Relaxed crystal structures

Ba3Mo2O2(PO4)4 (P-1), relaxed in r2SCAN+U:
{"group": "P-1", "cell": {"a": 4.841, "b": 9.244, "c": 17.953, "alpha": 88.02, "beta": 88.24, "gamma": 78.38}, "sites": [["Ba", "2i", 0.0388, 0.41, 0.3469], ["Ba", "2i", 0.2778, 0.9958, 0.7491], ["Ba", "2i", 0.403, 0.5953, 0.1454], ["Mo", "2i", 0.1947, 0.2351, 0.5525], ["Mo", "2i", 0.3304, 0.773, 0.9482], ["P", "2i", 0.1305, 0.2636, 0.1779], ["P", "2i", 0.1977, 0.1538, 0.9307], ["P", "2i", 0.2594, 0.8595, 0.5651], ["P", "2i", 0.3671, 0.7119, 0.3207], ["O", "2i", -0.0058, 0.7992, 0.5426], ["O", "2i", 0.0068, 0.8244, 0.8771], ["O", "2i", 0.0193, 0.5766, 0.8127], ["O", "2i", 0.1118, 0.8423, 0.0426], ["O", "2i", 0.1575, 0.0185, 0.591], ["O", "2i", 0.1574, 0.1761, 0.252], ["O", "2i", 0.1717, 0.6978, 0.3891], ["O", "2i", 0.1923, 0.233, 0.8549], ["O", "2i", 0.2288, 0.4121, 0.5343], ["O", "2i", 0.2316, 0.8145, 0.2584], ["O", "2i", 0.2954, 0.5951, 0.9631], ["O", "2i", 0.3334, 0.239, 0.9872], ["O", "2i", 0.3539, 0.9935, 0.9245], ["O", "2i", 0.377, 0.2248, 0.6537], ["O", "2i", 0.3967, 0.7613, 0.6286], ["O", "2i", 0.438, 0.2666, 0.148], ["O", "2i", 0.4438, 0.8615, 0.4943], ["O", "2i", 0.4736, 0.5545, 0.2935]]}

MoO(PO4) (Cc), relaxed in r2SCAN+U:
{"group": "Cc", "cell": {"a": 7.457, "b": 7.126, "c": 7.664, "beta": 121.61}, "sites": [["Mo", "4a", 0, 0.5189, 0.035], ["P", "4a", 0.0021, 0.1168, 0.2442], ["O", "4a", -0.0011, 0.5819, 0.2471], ["O", "4a", 0.1916, -0.0158, 0.3284], ["O", "4a", 0.8077, -0.0108, 0.1532], ["O", "4a", -0.0096, 0.2433, 0.0767], ["O", "4a", 1.0151, 0.2366, 0.4168]]}

LaBiMoO6 (Pcca), relaxed in r2SCAN+U:
{"group": "Pcca", "cell": {"a": 5.72, "b": 16.01, "c": 5.733}, "sites": [["La", "4c", 0, 0.0785, 0.25], ["Bi", "4c", 0, 0.4245, 0.25], ["Mo", "4c", 0, 0.7465, 0.25], ["O", "4d", 0.25, 0, 0.0049], ["O", "4e", 0.25, 0.5, 0.4893], ["O", "8f", 0.1696, 0.1825, 0.9194], ["O", "8f", 0.1699, 0.3247, 0.5818]]}

KMoO3 (Pm-3m), relaxed in r2SCAN+U:
{"group": "Pm-3m", "cell": {"a": 3.937}, "sites": [["K", "1a", 0, 0, 0], ["Mo", "1b", 0.5, 0.5, 0.5], ["O", "3c", 0, 0.5, 0.5]]}

AlMoO(PO4)2 (P4/ncc), relaxed in r2SCAN+U:
{"group": "P4/ncc", "origin": 2, "cell": {"a": 8.809, "c": 8.715}, "sites": [["Mo", "4c", 0.25, 0.25, 0.3299], ["Al", "4b", 0.75, 0.25, 0], ["P", "8f", 0.5651, 0.4349, 0.25], ["O", "4c", 0.25, 0.25, 0.5215], ["O", "16g", 0.3934, 0.4151, 0.2742], ["O", "16g", 0.6518, 0.3827, 0.3915]]}

AlMoO(PO4)2 (I4cm), relaxed in r2SCAN+U:
{"group": "I4cm", "cell": {"a": 8.855, "c": 8.75}, "sites": [["Al", "4b", 0.5, 0, 0], ["Mo", "4a", 0, 0, 0.1933], ["P", "8c", 0.1854, 0.6854, 0.2508], ["O", "4a", 0, 0, 0.0025], ["O", "8c", 0.1158, 0.6158, 0.1083], ["O", "8c", 0.117, 0.617, 0.3942], ["O", "16d", 0.1422, 0.1644, 0.2497]]}

GaMoO(PO4)2 (P4cc), relaxed in r2SCAN+U:
{"group": "P4cc", "cell": {"a": 8.799, "c": 8.706}, "sites": [["Mo", "2a", 0, 0, 0.3525], ["Mo", "2b", 0.5, 0.5, 0.2715], ["Ga", "4c", 0.5, 0, 0.0077], ["P", "8d", 0.313, 0.185, 0.2562], ["O", "2a", 0, 0, 0.5443], ["O", "2b", 0.5, 0.5, 0.4627], ["O", "8d", 0.1445, 0.166, 0.2989], ["O", "8d", 0.3343, 0.3541, 0.2159], ["O", "8d", 0.4159, 0.1493, 0.3927], ["O", "8d", 0.3471, 0.0842, 0.1177]]}

MoBAs2O9 (P4cc), relaxed in r2SCAN+U:
{"group": "P4cc", "cell": {"a": 8.883, "c": 8.082}, "sites": [["Mo", "2a", 0, 0, 0.363], ["Mo", "2b", 0.5, 0.5, 0.2249], ["B", "4c", 0.5, 0, -0.0043], ["As", "8d", 0.3416, 0.1563, 0.2459], ["O", "2a", 0, 0, 0.5719], ["O", "2b", 0.5, 0.5, 0.4328], ["O", "8d", 0.1648, 0.1452, 0.3177], ["O", "8d", 0.3566, 0.3329, 0.1746], ["O", "8d", 0.4736, 0.1355, 0.3958], ["O", "8d", 0.3635, 0.0257, 0.095]]}

GaMoO(AsO4)2 (P4cc), relaxed in r2SCAN+U:
{"group": "P4cc", "cell": {"a": 8.948, "c": 9.049}, "sites": [["Mo", "2a", 0, 0, 0.38], ["Mo", "2b", 0.5, 0.5, 0.2757], ["Ga", "4c", 0.5, 0, 0.0192], ["As", "8d", 0.313, 0.1829, 0.2678], ["O", "2a", 0, 0, 0.5642], ["O", "2b", 0.5, 0.5, 0.4592], ["O", "8d", 0.1332, 0.1688, 0.3231], ["O", "8d", 0.3326, 0.3633, 0.2163], ["O", "8d", 0.432, 0.1556, 0.4087], ["O", "8d", 0.34, 0.0665, 0.125]]}

MoSi2O5(PO4) (Ccc2), relaxed in r2SCAN+U:
{"group": "Ccc2", "cell": {"a": 12.667, "b": 12.545, "c": 8.475}, "sites": [["Mo", "4a", 0, 0, 0.343], ["Mo", "4b", 0, 0.5, 0.2581], ["Si", "4c", 0.25, 0.25, 0.4972], ["Si", "4c", 0.25, 0.25, 0.9985], ["Si", "8d", 0.0724, 0.2488, 0.2455], ["P", "8d", 0.2498, 0.9262, 0.2495], ["O", "4a", 0, 0, 0.5411], ["O", "4b", 0, 0.5, 0.4556], ["O", "8d", 0.1575, 0.9958, 0.2948], ["O", "8d", 0.3423, 0.9972, 0.209], ["O", "8d", 0.2828, 0.8507, 0.3861], ["O", "8d", 0.2199, 0.8526, 0.109], ["O", "8d", -0.0019, 0.1498, 0.2874], ["O", "8d", 0.0008, 0.3496, 0.2013], ["O", "8d", 0.1486, 0.2786, 0.3951], ["O", "8d", 0.1494, 0.2168, 0.0986]]}

MoSi2O5(AsO4) (Ccc2), relaxed in r2SCAN+U:
{"group": "Ccc2", "cell": {"a": 12.79, "b": 12.547, "c": 8.589}, "sites": [["Mo", "4a", 0, 0, 0.356], ["Mo", "4b", 0, 0.5, 0.2533], ["Si", "4c", 0.25, 0.25, 0.4898], ["Si", "4c", 0.25, 0.25, 0.0092], ["Si", "8d", 0.0717, 0.2484, 0.2483], ["As", "8d", 0.2492, 0.9269, 0.2502], ["O", "4a", 0, 0, 0.5514], ["O", "4b", 0, 0.5, 0.4481], ["O", "8d", 0.154, 0.0074, 0.3076], ["O", "8d", 0.3465, 0.0061, 0.196], ["O", "8d", 0.2914, 0.8471, 0.3969], ["O", "8d", 0.2092, 0.8483, 0.101], ["O", "8d", -0.0019, 0.1504, 0.2979], ["O", "8d", -0.0003, 0.3479, 0.2001], ["O", "8d", 0.1502, 0.2843, 0.3907], ["O", "8d", 0.1504, 0.2126, 0.1066]]}

MoSi2O5(AsO4) (Ccc2), relaxed in HSE06:
{"group": "Ccc2", "cell": {"a": 12.888, "b": 12.631, "c": 8.786}, "sites": [["Mo", "4a", 0, 0, 0.356], ["Mo", "4b", 0, 0.5, 0.2819], ["Si", "4c", 0.25, 0.25, 0.5045], ["Si", "4c", 0.25, 0.25, 0.0242], ["Si", "8d", 0.0725, 0.2488, 0.2633], ["As", "8d", 0.2497, 0.9264, 0.2649], ["O", "4a", 0, 0, 0.5445], ["O", "4b", 0, 0.5, 0.4699], ["O", "8d", 0.152, 0.0055, 0.3082], ["O", "8d", 0.349, 0.0044, 0.2243], ["O", "8d", 0.283, 0.8488, 0.4136], ["O", "8d", 0.2182, 0.8499, 0.1144], ["O", "8d", -0.0001, 0.1484, 0.2993], ["O", "8d", 0.0013, 0.3503, 0.228], ["O", "8d", 0.1493, 0.276, 0.407], ["O", "8d", 0.1495, 0.2211, 0.1204]]}

MoSi2O5(AsO4) (Ccce), relaxed in r2SCAN+U:
{"group": "Ccce", "origin": 2, "cell": {"a": 12.43, "b": 12.646, "c": 8.574}, "sites": [["Mo", "8h", 0.25, 0, 0.1379], ["Si", "8f", 0, 0.0706, 0.25], ["Si", "8g", 0, 0.25, 0.0095], ["As", "8e", 0.3224, 0.25, 0.25], ["O", "8h", 0.25, 0, 0.4421], ["O", "16i", 0.038, 0.15, 0.3915], ["O", "16i", 0.0974, 0.2062, 0.8968], ["O", "16i", 0.0982, 0.0035, 0.6961], ["O", "16i", 0.241, 0.1554, 0.1868]]}

MoSi2O5(AsO4) (P21/c), relaxed in r2SCAN+U:
{"group": "P2_1/c", "cell": {"a": 8.892, "b": 8.897, "c": 8.545, "beta": 90.32}, "sites": [["Mo", "4e", 0.2408, 0.2504, 0.3606], ["Si", "4e", 0.7581, 0.2508, 0.0001], ["Si", "4e", 0.9286, 0.0707, 0.2521], ["As", "4e", 0.5719, 0.4278, 0.2479], ["O", "4e", 0.2482, 0.2526, 0.5573], ["O", "4e", 0.3959, 0.4119, 0.3074], ["O", "4e", 0.5896, 0.6044, 0.1882], ["O", "4e", 0.6967, 0.3914, 0.395], ["O", "4e", 0.6097, 0.3037, 0.1009], ["O", "4e", 0.1, 0.0927, 0.3088], ["O", "4e", 0.9076, 0.9001, 0.1955], ["O", "4e", 0.813, 0.1124, 0.3942], ["O", "4e", 0.8879, 0.1872, 0.1105]]}

MoSi2O5(AsO4) (Pc), relaxed in r2SCAN+U:
{"group": "Pc", "cell": {"a": 8.98, "b": 8.988, "c": 8.553, "beta": 90.18}, "sites": [["Mo", "2a", 0.2408, 0.0007, 0.357], ["Mo", "2a", 0.7588, 0.5016, 0.7536], ["Si", "2a", 0.7574, -0.0024, 0.0018], ["Si", "2a", 0.2426, 0.5, 0.0017], ["Si", "2a", 0.9284, 0.8225, 0.2557], ["Si", "2a", 0.0739, 0.6797, 0.7488], ["As", "2a", 0.5714, 0.1754, 0.2473], ["As", "2a", 0.4265, 0.3222, 0.7543], ["O", "2a", 0.2482, 0.0045, 0.5534], ["O", "2a", 0.7476, 0.5049, 0.9493], ["O", "2a", 0.3956, 0.1594, 0.3023], ["O", "2a", 0.6014, 0.3428, 0.6976], ["O", "2a", 0.5948, 0.3502, 0.1902], ["O", "2a", 0.4076, 0.1464, 0.8101], ["O", "2a", 0.6934, 0.1404, 0.3956], ["O", "2a", 0.3044, 0.3601, 0.6072], ["O", "2a", 0.6106, 0.0516, 0.102], ["O", "2a", 0.3888, 0.4448, 0.9015], ["O", "2a", 0.0992, 0.8463, 0.3072], ["O", "2a", 0.9021, 0.6543, 0.702], ["O", "2a", 0.9052, 0.6509, 0.2098], ["O", "2a", 0.0955, 0.8501, 0.7999], ["O", "2a", 0.815, 0.8676, 0.3974], ["O", "2a", 0.1846, 0.6359, 0.6046], ["O", "2a", 0.8857, 0.9317, 0.1101], ["O", "2a", 0.1167, 0.5665, 0.8912]]}
